Relaxed structures: In0.25Al0.75Sb/Al0.0625Ga0.9375Sb on Al0.0625Ga0.9375Sb(001)

Each layer is strained to the substrate's lattice, and an alloy is one quasirandom cell.

Bulk In0.25Al0.75Sb, strained in its (001) plane (12 Al, 4 In and 16 Sb atoms), relaxed in r2SCAN+rVV10:
32
Lattice="8.6451 0 0 0 8.6451 0 0 0 12.7775" pbc="T T T"
Al 4.367 4.34 0.777
Al 8.596 4.344 0.776
Al 4.376 8.626 0.777
In 8.595 8.625 0.777
Sb 2.157 4.324 2.239
Sb 2.247 8.644 2.318
Sb 6.482 4.334 2.417
Sb 6.4 8.638 2.498
In 2.171 2.183 4.016
Al 6.472 2.18 4.017
In 2.171 6.462 4.018
Al 6.472 6.468 4.013
Sb 8.552 6.483 5.647
Sb 4.404 2.17 5.682
Sb 8.563 2.163 5.664
Sb 4.416 6.474 5.665
Al 4.359 4.333 7.209
Al 8.604 4.333 7.209
Al 4.361 8.634 7.211
Al 8.607 8.635 7.209
Sb 2.168 4.403 8.694
Sb 2.162 8.564 8.712
Sb 6.483 0.001 8.823
Sb 6.471 4.322 8.805
In 2.182 2.171 10.364
Al 6.465 2.172 10.36
Al 2.181 6.472 10.357
Al 6.47 6.473 10.36
Sb 8.638 6.401 11.877
Sb 4.42 2.159 12.036
Sb 8.551 2.245 11.958
Sb 4.337 6.483 11.956

A superlattice of the two layers (19 Al, 22 Ga, 7 In and 48 Sb atoms), relaxed in r2SCAN:
96
Lattice="8.6451 0 0 0 8.6451 0 0 0 37.5049" pbc="T T T"
Al 4.368 0.003 0.809
In 8.599 0.003 0.809
Al 4.36 4.319 0.821
Al 8.602 4.319 0.805
Sb 2.153 4.321 2.276
Sb 2.246 0.001 2.353
Sb 6.485 4.311 2.44
Sb 6.398 0.011 2.518
In 2.17 2.182 4.048
In 2.171 6.462 4.045
Al 6.472 6.467 4.012
Al 6.471 2.179 4.055
Sb 4.403 2.171 5.708
Sb 8.562 2.162 5.69
Sb 4.424 6.472 5.675
Sb 8.543 6.482 5.657
Al 4.359 4.336 7.223
Al 8.602 4.336 7.221
Al 4.361 8.63 7.221
Al 8.604 8.63 7.22
Sb 2.167 4.406 8.701
Sb 2.161 8.561 8.716
Sb 6.483 -0.001 8.827
Sb 6.472 4.323 8.813
In 2.18 2.169 10.367
Al 6.466 2.171 10.359
Al 2.179 6.474 10.358
Al 6.47 6.475 10.359
Sb 8.636 6.405 11.872
Sb 4.337 6.486 11.945
Sb 4.424 2.156 12.031
Sb 8.546 2.242 11.958
Al 4.367 4.343 13.534
Al 8.59 4.347 13.54
Al 4.378 8.622 13.546
In 8.589 8.622 13.557
Sb 2.158 4.327 14.983
Sb 2.25 8.643 15.081
Sb 6.474 4.345 15.178
Sb 6.392 8.627 15.277
In 2.178 2.193 16.761
Al 6.463 2.189 16.763
In 2.179 6.454 16.768
Al 6.464 6.459 16.802
Sb 4.404 2.184 18.429
Sb 8.561 2.175 18.383
Sb 4.396 6.462 18.446
Sb 8.569 6.473 18.4
Ga 4.351 0.004 19.936
Al 8.621 0.005 19.919
Ga 8.618 4.319 19.932
Ga 4.347 4.319 19.977
Sb 2.167 0.004 21.435
Sb 2.151 4.319 21.446
Sb 6.483 0.002 21.495
Sb 6.493 4.321 21.506
Ga 2.162 2.159 22.978
Ga 6.486 2.159 23.019
Ga 2.162 6.486 22.972
Ga 6.486 6.487 23.015
Sb 0.011 2.159 24.523
Sb 4.314 2.162 24.521
Sb 0.011 6.486 24.519
Sb 4.313 6.483 24.517
Ga 0.005 -0.001 26.045
Ga 4.319 -0.001 26.044
Ga 0.005 4.323 26.044
Ga 4.319 4.323 26.044
Sb 2.16 -0.001 27.57
Sb 6.487 -0.001 27.565
Sb 2.164 4.323 27.571
Sb 6.483 4.323 27.566
Ga 2.162 2.16 29.091
Ga 6.486 2.16 29.093
Ga 2.162 6.484 29.091
Ga 6.486 6.484 29.093
Sb 0.005 2.166 30.62
Sb 4.32 2.151 30.614
Sb 0.005 6.479 30.62
Sb 4.321 6.494 30.614
Ga 0.007 4.323 32.148
Ga 4.317 4.323 32.113
Al 0.008 -0.001 32.163
Ga 4.318 -0.001 32.161
Sb 6.464 4.323 33.636
Sb 6.475 -0.001 33.683
Sb 2.183 4.324 33.666
Sb 2.174 8.644 33.713
Ga 2.186 2.18 35.22
Ga 6.461 2.181 35.176
Ga 2.186 6.465 35.225
Ga 6.461 6.464 35.179
Sb 8.624 2.242 36.676
Sb 8.622 6.403 36.683
Sb 4.347 2.168 36.764
Sb 4.349 6.477 36.77
